Relaxed structures: Pm-3m ScAl3(100) on Pm-3m NbO(100)

1 cell of ScAl3(100) on 1 of NbO(100), with [001] along [010]; the film is strained by +3.2% and +3.2% in the plane and −1.9% along its normal. The learned potential PET-MAD placed the film on the substrate, for up to three pairs of terminations. DFT then relaxed up to 6 Å on each side of the interface, with the rest of the substrate held and the rest of the film rigid, and the same atoms of each slab alone.

The interface (9 Al, 9 Nb, 9 O and 3 Sc atoms), relaxed in r2SCAN+rVV10:
30
Lattice="4.2084 0 0 0 4.2084 0 0 0 35.84" pbc="T T F"
O 2.096 0.006 6.562
O 4.202 2.11 6.564
Nb 2.103 2.116 6.692
Nb 4.204 2.11 8.585
Nb 2.101 4.202 8.585
O 4.204 0.006 8.754
O 2.093 0.007 10.778
O 4.203 2.107 10.779
Nb 2.101 2.11 10.851
Nb 2.099 0.005 12.88
O 4.203 0.004 12.932
Nb 4.203 2.108 12.88
O 2.099 0.005 14.98
Nb 2.099 2.109 14.969
O 4.203 2.109 14.98
O 4.203 0.005 16.974
Nb 2.099 0.005 17.09
Nb 4.204 2.109 17.091
Al 2.099 2.109 19.139
Sc 4.204 0.004 19.317
Al 2.1 0.004 21.295
Al 4.204 2.108 21.295
Sc 4.204 0.004 23.284
Al 2.1 2.108 23.298
Al 2.102 0.005 25.307
Al 4.202 2.107 25.308
Sc 4.203 0.002 27.293
Al 2.1 2.11 27.359
Al 2.099 0.007 29.331
Al 4.208 2.104 29.331

The strained slab of Pm-3m ScAl3(100) alone (9 Al and 3 Sc atoms), relaxed in r2SCAN+rVV10:
12
Lattice="4.2084 0 0 0 4.2084 0 0 0 23.04" pbc="T T F"
Sc 4.208 0.002 6.472
Al 2.104 2.106 6.569
Al 2.104 0.002 8.474
Al 4.208 2.106 8.474
Sc 0 0.002 10.495
Al 2.104 2.106 10.498
Al 2.105 0.003 12.512
Al 4.206 2.104 12.513
Sc 4.207 0 14.497
Al 2.104 2.107 14.563
Al 2.103 0.005 16.536
Al 0.003 2.101 16.536

The interface (9 Al, 9 Nb, 9 O and 3 Sc atoms), relaxed in r2SCAN+rVV10:
30
Lattice="4.2084 0 0 0 4.2084 0 0 0 35.84" pbc="T T F"
O 2.096 0.006 6.606
O 4.202 2.11 6.607
Nb 2.103 2.116 6.736
Nb 4.204 2.11 8.629
Nb 2.101 4.202 8.629
O 4.204 0.006 8.798
O 2.093 0.007 10.822
O 4.203 2.107 10.823
Nb 2.101 2.11 10.894
Nb 2.099 0.004 12.939
Nb 4.202 2.109 12.921
O 4.203 0.004 12.955
O 2.099 0.005 15.034
Nb 2.099 2.109 15.013
O 4.203 2.109 14.993
O 4.203 0.004 16.731
Nb 4.203 2.109 17.089
Nb 2.099 0.005 17.218
Al 2.099 2.109 19.116
Al 4.204 0.005 19.289
Sc 2.1 0.004 21.322
Al 4.204 2.109 21.307
Al 4.205 0.005 23.367
Al 2.1 2.108 23.355
Sc 2.1 0.004 25.378
Al 4.206 2.11 25.384
Al 4.206 0.008 27.42
Al 2.102 2.11 27.421
Sc 2.101 0.005 29.39
Al 4.206 2.11 29.374

The strained slab of Pm-3m ScAl3(100) alone (9 Al and 3 Sc atoms), relaxed in r2SCAN+rVV10:
12
Lattice="4.2084 0 0 0 4.2084 0 0 0 23.04" pbc="T T F"
Al 4.206 0.005 6.453
Al 2.103 2.108 6.453
Al 4.207 2.108 8.438
Sc 2.102 0.004 8.501
Al 4.206 0.004 10.524
Al 2.103 2.108 10.524
Sc 2.102 0.003 12.525
Al 4.208 2.109 12.531
Al 0 0.007 14.567
Al 2.103 2.109 14.568
Sc 2.103 0.004 16.538
Al 0 2.109 16.521
